Relaxed structures: Fm-3m Pt(100) on Pm-3m LuMg(100)

16 cells of Pt(100) on 9 of LuMg(100), with [01-1] along [010]; the film is strained by +0.0% and +0.0% in the plane and +0.1% along its normal. The learned potential PET-MAD placed the film on the substrate, for up to three pairs of terminations. DFT then relaxed up to 6 Å on each side of the interface, with the rest of the substrate held and the rest of the film rigid, and the same atoms of each slab alone.

The interface (Lu36Mg36Pt96), relaxed in r2SCAN+rVV10:
168
Lattice="11.129 0 0 0 11.129 0 0 0 38.4" pbc="T T F"
Mg 1.855 1.851 6.783
Mg 5.565 1.851 6.783
Mg 9.275 1.851 6.783
Mg 1.855 5.561 6.783
Mg 5.565 5.561 6.783
Mg 9.275 5.561 6.783
Mg 1.855 9.27 6.783
Mg 5.565 9.27 6.783
Mg 9.275 9.27 6.783
Lu 0.001 -0.001 8.683
Lu 3.711 -0.001 8.683
Lu 7.42 -0.001 8.683
Lu 0.001 3.709 8.683
Lu 3.711 3.709 8.683
Lu 7.42 3.709 8.683
Lu 0.001 7.418 8.683
Lu 3.711 7.418 8.683
Lu 7.42 7.418 8.683
Mg 1.857 1.853 10.532
Mg 5.566 1.853 10.532
Mg 9.276 1.853 10.532
Mg 1.857 5.562 10.532
Mg 5.566 5.562 10.532
Mg 9.276 5.562 10.532
Mg 1.857 9.272 10.532
Mg 5.566 9.272 10.532
Mg 9.276 9.272 10.532
Lu 0 0 12.347
Lu 3.71 0 12.347
Lu 7.419 0 12.347
Lu 0 3.71 12.347
Lu 3.71 3.71 12.347
Lu 7.419 3.71 12.347
Lu 0 7.419 12.347
Lu 3.71 7.419 12.347
Lu 7.419 7.419 12.347
Mg 1.855 1.855 14.202
Mg 5.564 1.855 14.202
Mg 9.274 1.855 14.202
Mg 1.855 5.564 14.202
Mg 5.564 5.564 14.202
Mg 9.274 5.564 14.202
Mg 1.855 9.274 14.202
Mg 5.564 9.274 14.202
Mg 9.274 9.274 14.202
Lu 7.417 -0.001 15.902
Lu 0.033 0 16.014
Lu 3.666 0 16.008
Lu 7.417 3.749 16.012
Lu 7.418 7.381 16.011
Lu 0.023 3.739 16.099
Lu 3.677 3.739 16.097
Lu 0.023 7.392 16.099
Lu 3.676 7.392 16.094
Mg 5.612 1.801 17.628
Mg 9.211 1.798 17.641
Mg 5.612 9.328 17.63
Mg 9.211 9.332 17.643
Mg 1.847 1.801 17.909
Mg 5.611 5.566 17.906
Mg 9.211 5.566 17.916
Mg 1.847 9.329 17.911
Mg 1.847 5.565 18.153
Lu 7.398 0.002 19.619
Lu 3.989 0.003 19.765
Lu 10.827 0.003 19.789
Lu 7.397 3.419 19.774
Lu 7.398 7.714 19.779
Lu 4.007 3.398 19.886
Lu 10.798 3.397 19.902
Lu 4.007 7.736 19.889
Lu 10.799 7.737 19.904
Pt 5.891 1.499 21.3
Pt 8.88 1.499 21.305
Pt 5.891 9.64 21.302
Pt 8.88 9.639 21.306
Pt 3.128 1.48 21.748
Pt 3.128 9.659 21.749
Pt 0.487 1.477 21.801
Pt 5.909 4.25 21.766
Pt 8.856 4.25 21.776
Pt 5.909 6.892 21.775
Pt 8.856 6.891 21.784
Pt 0.487 9.661 21.803
Pt 0.486 4.244 22.117
Pt 3.135 4.246 22.086
Pt 0.485 6.895 22.121
Pt 3.135 6.894 22.091
Pt 7.376 0.006 23.362
Pt 4.665 0.006 23.599
Pt 10.082 0.005 23.63
Pt 7.375 2.715 23.612
Pt 7.375 8.426 23.617
Pt 1.827 0.005 23.831
Pt 4.653 2.726 23.78
Pt 10.095 2.729 23.803
Pt 7.375 5.567 23.831
Pt 4.652 8.414 23.783
Pt 10.096 8.411 23.806
Pt 1.824 2.74 23.97
Pt 4.64 5.568 23.962
Pt 10.108 5.568 23.979
Pt 1.824 8.4 23.972
Pt 1.821 5.568 24.128
Pt 6.027 1.352 25.683
Pt 8.72 1.352 25.693
Pt 6.027 9.789 25.685
Pt 8.72 9.787 25.694
Pt 0.371 1.361 25.786
Pt 3.26 1.36 25.785
Pt 6.018 4.124 25.782
Pt 8.729 4.125 25.789
Pt 6.018 7.014 25.783
Pt 8.729 7.013 25.789
Pt 0.372 9.778 25.787
Pt 3.26 9.779 25.786
Pt 0.379 4.134 25.874
Pt 3.25 4.133 25.873
Pt 0.379 7.004 25.874
Pt 3.25 7.005 25.873
Pt 1.813 0.005 27.748
Pt 4.595 0.005 27.748
Pt 7.377 0.005 27.748
Pt 10.159 0.005 27.748
Pt 1.813 2.787 27.748
Pt 4.595 2.787 27.748
Pt 7.377 2.787 27.748
Pt 10.159 2.787 27.748
Pt 1.813 5.569 27.748
Pt 4.595 5.569 27.748
Pt 7.377 5.569 27.748
Pt 10.159 5.569 27.748
Pt 1.813 8.351 27.748
Pt 4.595 8.351 27.748
Pt 7.377 8.351 27.748
Pt 10.159 8.351 27.748
Pt 0.422 1.396 29.71
Pt 3.204 1.396 29.71
Pt 5.987 1.396 29.71
Pt 8.769 1.396 29.71
Pt 0.422 4.178 29.71
Pt 3.204 4.178 29.71
Pt 5.987 4.178 29.71
Pt 8.769 4.178 29.71
Pt 0.422 6.96 29.71
Pt 3.204 6.96 29.71
Pt 5.987 6.96 29.71
Pt 8.769 6.96 29.71
Pt 0.422 9.742 29.71
Pt 3.204 9.742 29.71
Pt 5.987 9.742 29.71
Pt 8.769 9.742 29.71
Pt 1.814 0.007 31.623
Pt 4.596 0.007 31.623
Pt 7.379 0.007 31.623
Pt 10.161 0.007 31.623
Pt 1.814 2.789 31.623
Pt 4.596 2.789 31.623
Pt 7.379 2.789 31.623
Pt 10.161 2.789 31.623
Pt 1.814 5.571 31.623
Pt 4.596 5.571 31.623
Pt 7.379 5.571 31.623
Pt 10.161 5.571 31.623
Pt 1.814 8.353 31.623
Pt 4.596 8.353 31.623
Pt 7.379 8.353 31.623
Pt 10.161 8.353 31.623

The strained slab of Fm-3m Pt(100) alone (Pt96), relaxed in r2SCAN+rVV10:
96
Lattice="11.129 0 0 0 11.129 0 0 0 23.04" pbc="T T F"
Pt 0.409 1.395 6.671
Pt 3.192 1.395 6.671
Pt 5.973 1.395 6.67
Pt 8.756 1.395 6.67
Pt 0.409 4.177 6.67
Pt 3.192 4.178 6.67
Pt 5.974 4.178 6.67
Pt 8.756 4.178 6.67
Pt 0.409 6.96 6.67
Pt 3.191 6.96 6.67
Pt 5.974 6.96 6.67
Pt 8.756 6.96 6.67
Pt 0.409 9.742 6.671
Pt 3.191 9.742 6.671
Pt 5.974 9.742 6.67
Pt 8.756 9.742 6.67
Pt 1.8 0.004 8.587
Pt 4.583 0.004 8.587
Pt 7.365 0.004 8.586
Pt 10.147 0.004 8.586
Pt 1.8 2.786 8.587
Pt 4.583 2.786 8.587
Pt 7.365 2.786 8.586
Pt 10.147 2.786 8.586
Pt 1.8 5.568 8.586
Pt 4.583 5.568 8.586
Pt 7.365 5.568 8.586
Pt 10.147 5.568 8.586
Pt 1.8 8.351 8.587
Pt 4.583 8.351 8.586
Pt 7.365 8.351 8.586
Pt 10.147 8.351 8.586
Pt 0.409 1.394 10.536
Pt 3.191 1.394 10.536
Pt 5.973 1.394 10.536
Pt 8.756 1.394 10.536
Pt 0.409 4.176 10.536
Pt 3.191 4.176 10.536
Pt 5.973 4.176 10.536
Pt 8.756 4.176 10.536
Pt 0.409 6.958 10.536
Pt 3.191 6.958 10.536
Pt 5.973 6.958 10.536
Pt 8.756 6.958 10.536
Pt 0.409 9.741 10.536
Pt 3.191 9.741 10.536
Pt 5.973 9.741 10.536
Pt 8.756 9.741 10.536
Pt 1.8 0.002 12.498
Pt 4.582 0.002 12.498
Pt 7.365 0.002 12.498
Pt 10.147 0.002 12.498
Pt 1.8 2.784 12.498
Pt 4.582 2.784 12.498
Pt 7.365 2.784 12.498
Pt 10.147 2.784 12.498
Pt 1.8 5.566 12.498
Pt 4.582 5.566 12.498
Pt 7.365 5.566 12.498
Pt 10.147 5.566 12.498
Pt 1.8 8.348 12.498
Pt 4.582 8.348 12.498
Pt 7.365 8.348 12.498
Pt 10.147 8.348 12.498
Pt 0.41 1.392 14.459
Pt 3.192 1.392 14.459
Pt 5.974 1.392 14.459
Pt 8.757 1.392 14.459
Pt 0.41 4.175 14.459
Pt 3.192 4.175 14.459
Pt 5.974 4.175 14.459
Pt 8.757 4.175 14.459
Pt 0.41 6.957 14.459
Pt 3.192 6.957 14.459
Pt 5.974 6.957 14.459
Pt 8.757 6.957 14.459
Pt 0.41 9.739 14.459
Pt 3.192 9.739 14.459
Pt 5.974 9.739 14.459
Pt 8.757 9.739 14.459
Pt 1.802 0.004 16.372
Pt 4.584 0.004 16.372
Pt 7.366 0.004 16.372
Pt 10.149 0.004 16.372
Pt 1.802 2.786 16.372
Pt 4.584 2.786 16.372
Pt 7.366 2.786 16.372
Pt 10.149 2.786 16.372
Pt 1.802 5.568 16.372
Pt 4.584 5.568 16.372
Pt 7.366 5.568 16.372
Pt 10.149 5.568 16.372
Pt 1.802 8.35 16.372
Pt 4.584 8.35 16.372
Pt 7.366 8.35 16.372
Pt 10.149 8.35 16.372

The interface (Lu36Mg36Pt96), relaxed in r2SCAN+rVV10:
168
Lattice="11.129 0 0 0 11.129 0 0 0 38.4" pbc="T T F"
Lu 0.003 0.003 7.057
Lu 3.713 0.003 7.057
Lu 7.423 0.003 7.057
Lu 0.003 3.712 7.057
Lu 3.713 3.712 7.057
Lu 7.423 3.712 7.057
Lu 0.003 7.422 7.057
Lu 3.713 7.422 7.057
Lu 7.423 7.422 7.057
Mg 1.857 1.858 8.88
Mg 5.567 1.858 8.88
Mg 9.276 1.858 8.88
Mg 1.857 5.568 8.88
Mg 5.567 5.568 8.88
Mg 9.276 5.568 8.88
Mg 1.857 9.277 8.88
Mg 5.567 9.277 8.88
Mg 9.276 9.277 8.88
Lu 3.707 0.002 10.707
Lu 7.417 0.002 10.707
Lu 11.126 0.002 10.707
Lu 3.707 3.712 10.707
Lu 7.417 3.712 10.707
Lu 11.126 3.712 10.707
Lu 3.707 7.421 10.707
Lu 7.417 7.421 10.707
Lu 11.126 7.421 10.707
Mg 1.855 1.855 12.533
Mg 5.564 1.855 12.533
Mg 9.274 1.855 12.533
Mg 1.855 5.564 12.533
Mg 5.564 5.564 12.533
Mg 9.274 5.564 12.533
Mg 1.855 9.274 12.533
Mg 5.564 9.274 12.533
Mg 9.274 9.274 12.533
Lu 0 0 14.387
Lu 3.71 0 14.387
Lu 7.419 0 14.387
Lu 0 3.71 14.387
Lu 3.71 3.71 14.387
Lu 7.419 3.71 14.387
Lu 0 7.419 14.387
Lu 3.71 7.419 14.387
Lu 7.419 7.419 14.387
Mg 1.855 1.855 15.709
Mg 5.908 1.854 16.527
Mg 8.93 1.854 16.527
Mg 1.854 5.91 16.528
Mg 1.854 8.932 16.526
Mg 5.666 5.667 16.646
Mg 9.172 5.667 16.646
Mg 5.665 9.174 16.645
Mg 9.173 9.174 16.644
Lu 0.194 0.196 17.529
Lu 3.515 0.195 17.529
Lu 0.193 3.517 17.529
Lu 3.516 3.517 17.529
Lu 7.42 3.798 19.267
Lu 3.796 7.425 19.268
Lu 11.027 7.425 19.274
Lu 7.42 11.03 19.274
Lu 7.414 7.418 19.496
Mg 1.855 1.859 19.756
Mg 4.819 1.858 19.828
Mg 10.021 1.858 19.829
Mg 1.854 4.823 19.827
Mg 1.854 10.025 19.83
Mg 4.716 4.72 19.93
Mg 10.124 4.716 19.931
Mg 4.712 10.129 19.933
Mg 10.129 10.133 19.935
Pt 0.455 0.46 21.539
Pt 3.256 0.459 21.538
Pt 0.455 3.26 21.537
Pt 3.256 3.261 21.535
Pt 6.078 6.082 21.475
Pt 8.761 6.083 21.471
Pt 6.078 8.764 21.471
Pt 8.76 8.764 21.467
Pt 6.088 0.456 21.583
Pt 8.75 0.456 21.585
Pt 6.088 3.263 21.582
Pt 8.75 3.263 21.583
Pt 0.452 6.092 21.583
Pt 3.258 6.093 21.582
Pt 0.452 8.755 21.585
Pt 3.258 8.754 21.584
Pt 1.855 1.86 23.584
Pt 4.623 1.86 23.6
Pt 7.419 1.86 23.622
Pt 10.215 1.86 23.6
Pt 1.855 4.628 23.6
Pt 4.642 4.646 23.587
Pt 10.197 4.647 23.587
Pt 7.419 4.681 23.593
Pt 1.855 7.423 23.622
Pt 4.676 7.424 23.593
Pt 7.42 7.424 23.619
Pt 10.162 7.424 23.592
Pt 1.855 10.22 23.601
Pt 4.642 10.201 23.587
Pt 7.419 10.166 23.592
Pt 10.196 10.201 23.587
Pt 0.466 0.47 25.578
Pt 3.245 0.47 25.578
Pt 6.026 0.466 25.569
Pt 8.814 0.466 25.568
Pt 0.466 3.248 25.578
Pt 3.245 3.248 25.578
Pt 6.026 3.252 25.569
Pt 8.814 3.252 25.568
Pt 0.463 6.029 25.569
Pt 3.248 6.029 25.569
Pt 6.024 6.027 25.581
Pt 8.816 6.027 25.581
Pt 0.463 8.818 25.568
Pt 3.249 8.818 25.568
Pt 6.024 8.819 25.582
Pt 8.816 8.82 25.582
Pt 1.857 1.858 27.525
Pt 4.639 1.858 27.525
Pt 7.421 1.858 27.525
Pt 10.203 1.858 27.525
Pt 1.857 4.641 27.525
Pt 4.639 4.641 27.525
Pt 7.421 4.641 27.525
Pt 10.203 4.641 27.525
Pt 1.857 7.423 27.525
Pt 4.639 7.423 27.525
Pt 7.421 7.423 27.525
Pt 10.203 7.423 27.525
Pt 1.857 10.205 27.525
Pt 4.639 10.205 27.525
Pt 7.421 10.205 27.525
Pt 10.203 10.205 27.525
Pt 0.466 0.467 29.486
Pt 3.248 0.467 29.486
Pt 6.031 0.467 29.486
Pt 8.813 0.467 29.486
Pt 0.466 3.249 29.486
Pt 3.248 3.249 29.486
Pt 6.031 3.249 29.486
Pt 8.813 3.249 29.486
Pt 0.466 6.031 29.486
Pt 3.248 6.031 29.486
Pt 6.031 6.031 29.486
Pt 8.813 6.031 29.486
Pt 0.466 8.813 29.486
Pt 3.248 8.813 29.486
Pt 6.031 8.813 29.486
Pt 8.813 8.813 29.486
Pt 1.858 1.86 31.399
Pt 4.64 1.86 31.399
Pt 7.423 1.86 31.399
Pt 10.205 1.86 31.399
Pt 1.858 4.643 31.399
Pt 4.64 4.643 31.399
Pt 7.423 4.643 31.399
Pt 10.205 4.643 31.399
Pt 1.858 7.425 31.399
Pt 4.64 7.425 31.399
Pt 7.423 7.425 31.399
Pt 10.205 7.425 31.399
Pt 1.858 10.207 31.399
Pt 4.64 10.207 31.399
Pt 7.423 10.207 31.399
Pt 10.205 10.207 31.399
